Relaxed crystal structures

CsRb2I2Br (I4/mmm), relaxed in r2SCAN+rVV10:
{"group": "I4/mmm", "cell": {"a": 5.139, "c": 21.856}, "sites": [["Cs", "2a", 0, 0, 0], ["Rb", "4e", 0, 0, 0.3388], ["I", "4e", 0, 0, 0.1717], ["Br", "2b", 0, 0, 0.5]]}

Ag3TeBr (R3), relaxed in r2SCAN+rVV10:
{"group": "R3", "cell": {"a": 7.056, "c": 8.609}, "sites": [["Te", "3a", 0, 0, 0], ["Br", "3a", 0, 0, 0.5643], ["Ag", "9b", 0.2445, 0.232, 0.2601]]}

Ag3TeBr (R32), relaxed in r2SCAN+rVV10:
{"group": "R32", "cell": {"a": 7.364, "c": 8.593}, "sites": [["Te", "3a", 0, 0, 0], ["Br", "3b", 0, 0, 0.5], ["Ag", "9e", 0.369, 0, 0.5]]}

Ag3I2Br (Immm), relaxed in r2SCAN+rVV10:
{"group": "Immm", "cell": {"a": 4.231, "b": 5.955, "c": 12.606}, "sites": [["Br", "2a", 0, 0, 0], ["I", "4i", 0, 0, 0.3333], ["Ag", "2d", 0.5, 0, 0.5], ["Ag", "4j", 0.5, 0, 0.1576]]}

Ag3I2Br (I4/mmm), relaxed in r2SCAN+rVV10:
{"group": "I4/mmm", "cell": {"a": 4.234, "c": 17.778}, "sites": [["Ag", "2a", 0, 0, 0], ["Ag", "4e", 0, 0, 0.3383], ["I", "4e", 0, 0, 0.164], ["Br", "2b", 0, 0, 0.5]]}

Ag2IBr (P4/mmm), relaxed in r2SCAN+rVV10:
{"group": "P4/mmm", "cell": {"a": 4.199, "c": 5.86}, "sites": [["Br", "1a", 0, 0, 0], ["Ag", "1c", 0.5, 0.5, 0], ["I", "1d", 0.5, 0.5, 0.5], ["Ag", "1b", 0, 0, 0.5]]}

Cd2AsBr (P-4m2), relaxed in r2SCAN:
{"group": "P-4m2", "cell": {"a": 4.565, "c": 5.943}, "sites": [["Cd", "2g", 0, 0.5, 0.3024], ["Br", "1a", 0, 0, 0], ["As", "1c", 0.5, 0.5, 0.5]]}

AgCuIBr (R3m), relaxed in r2SCAN+rVV10:
{"group": "R3m", "cell": {"a": 4.317, "c": 19.237}, "sites": [["I", "3a", 0, 0, 0], ["Cu", "3a", 0, 0, 0.3711], ["Br", "3a", 0, 0, 0.4986], ["Ag", "3a", 0, 0, 0.2273]]}

AgCuIBr (R3m), relaxed in r2SCAN+rVV10:
{"group": "R3m", "cell": {"a": 4.262, "c": 38.96}, "sites": [["I", "3a", 0, 0, 0], ["Cu", "3a", 0, 0, 0.6878], ["I", "3a", 0, 0, 0.7541], ["Cu", "3a", 0, 0, 0.4418], ["Br", "3a", 0, 0, 0.504], ["Ag", "3a", 0, 0, 0.8685], ["Br", "3a", 0, 0, 0.2484], ["Ag", "3a", 0, 0, 0.6153]]}

AgCuIBr (P63mc), relaxed in r2SCAN+rVV10:
{"group": "P6_3mc", "cell": {"a": 4.317, "c": 12.81}, "sites": [["I", "2a", 0, 0, 0], ["Cu", "2b", "1/3", "2/3", 0.0567], ["Br", "2b", "1/3", "2/3", 0.2478], ["Ag", "2b", "1/3", "2/3", 0.8408]]}
